Relaxed surfaces of MnFe3 (Pm-3m)

Miller indices refer to the conventional cell with roughly a = 3.7 Å. A slab's termination, or an adsorbate's site, needn't be the most stable one. Unless it was free, the lattice is the bulk crystal's, which may come from another functional.

A (111) slab (15 Fe and 5 Mn atoms, net moment 16.5 μB), relaxed in r2SCAN:
20
Lattice="5.1147 0 0 2.5574 4.4295 0 0 0 22.6323" pbc="T T F"
Mn 0 0 6.825
Fe 2.557 0.025 7.213
Fe 1.301 2.202 7.213
Fe 3.814 2.202 7.213
Fe 1.26 0.727 9.197
Fe 3.855 0.727 9.197
Fe 2.557 2.975 9.197
Mn 5.115 2.953 9.265
Mn 2.557 1.476 11.316
Fe 5.115 1.476 11.316
Fe 3.836 3.691 11.316
Fe 6.393 3.691 11.316
Mn 0 0 13.368
Fe 3.855 2.226 13.436
Fe 6.374 2.226 13.436
Fe 5.115 4.407 13.436
Fe 1.301 0.751 15.42
Fe 3.814 0.751 15.42
Fe 2.557 2.928 15.42
Mn 5.115 2.953 15.807

A (100) slab (9 Fe and 3 Mn atoms, net moment 9.4 μB), relaxed in r2SCAN with the first 4 atoms held:
12
Lattice="3.6167 0 0 0 3.6167 0 0 0 23.3216" pbc="T T F"
Mn 0 0 10.757
Fe 1.808 1.808 10.757
Fe 1.808 0 12.565
Fe 0 1.808 12.565
Mn 0 0 6.902
Fe 1.808 1.808 7.371
Fe 1.808 0 8.938
Fe 0 1.808 8.938
Mn 0 0 14.353
Fe 1.808 1.808 14.356
Fe 1.808 0 16.194
Fe 0 1.808 16.194

A (110) slab (12 Fe and 4 Mn atoms, net moment 14.2 μB), relaxed in r2SCAN with the first 8 atoms held:
16
Lattice="3.6167 0 0 0 5.1147 0 0 0 23.2308" pbc="T T F"
Fe 0 0 9.697
Mn 0 2.557 9.697
Fe 1.808 1.279 10.976
Fe 1.808 3.836 10.976
Mn 0 0 12.255
Fe 0 2.557 12.255
Fe 1.808 1.279 13.533
Fe 1.808 3.836 13.533
Mn 0 0 7.045
Fe 0 2.557 7.255
Fe 1.808 1.256 8.399
Fe 1.808 3.859 8.399
Fe 0 0 14.79
Mn 0 2.557 14.944
Fe 1.808 1.191 16.027
Fe 1.808 3.923 16.027

A (221) slab (54 Fe and 18 Mn atoms, net moment 60.6 μB), relaxed in r2SCAN:
72
Lattice="5.1147 0 0 0 15.3442 0 0 0 25.13" pbc="T T F"
Fe 1.215 1.277 7.235
Fe 3.899 1.277 7.235
Mn 2.557 14.384 7.435
Mn 0 7.01 7.677
Fe 0 14.439 7.788
Fe 2.557 7.08 7.888
Fe 1.214 4.823 8.347
Fe 3.9 4.823 8.347
Fe 1.312 12.294 8.419
Fe 3.803 12.294 8.419
Mn 0 10.059 8.584
Mn 2.557 2.704 8.787
Fe 0 2.669 8.946
Fe 2.557 10.153 9.034
Fe 1.298 0.425 9.454
Fe 3.817 0.425 9.454
Fe 1.26 8.102 9.636
Fe 3.854 8.102 9.636
Fe 2.557 13.66 10.096
Fe 0 6.021 10.174
Mn 2.557 5.996 10.188
Mn 0 13.646 10.173
Fe 1.283 3.853 10.75
Fe 3.832 3.853 10.75
Fe 1.263 11.467 10.718
Fe 3.851 11.467 10.718
Fe 2.557 1.709 11.24
Mn 0 1.679 11.305
Mn 2.557 9.347 11.44
Fe 0 9.392 11.356
Fe 1.285 14.919 11.944
Fe 3.829 14.919 11.944
Fe 1.281 7.246 12.043
Fe 3.834 7.246 12.043
Mn 0 5.115 12.565
Fe 2.557 5.115 12.565
Fe 0 12.787 12.565
Mn 2.557 12.787 12.565
Fe 1.281 2.984 13.087
Fe 3.834 2.984 13.087
Fe 1.285 10.654 13.186
Fe 3.829 10.654 13.186
Mn 2.557 0.883 13.69
Fe 0 0.837 13.774
Mn 0 8.551 13.825
Fe 2.557 8.521 13.89
Fe 1.283 6.377 14.38
Fe 3.832 6.377 14.38
Fe 1.263 14.107 14.412
Fe 3.851 14.107 14.412
Mn 2.557 4.234 14.942
Fe 0 4.208 14.956
Mn 0 11.927 14.957
Fe 2.557 11.914 15.034
Fe 1.26 2.127 15.494
Fe 3.854 2.127 15.494
Fe 1.298 9.804 15.676
Fe 3.817 9.804 15.676
Fe 2.557 0.077 16.096
Fe 0 7.56 16.184
Mn 2.557 7.526 16.343
Mn 0 0.171 16.546
Fe 1.312 13.28 16.711
Fe 3.803 13.28 16.711
Fe 1.214 5.407 16.783
Fe 3.9 5.407 16.783
Fe 2.557 3.149 17.242
Fe 0 11.134 17.342
Mn 0 3.219 17.453
Mn 2.557 11.189 17.695
Fe 1.215 8.952 17.895
Fe 3.899 8.952 17.895
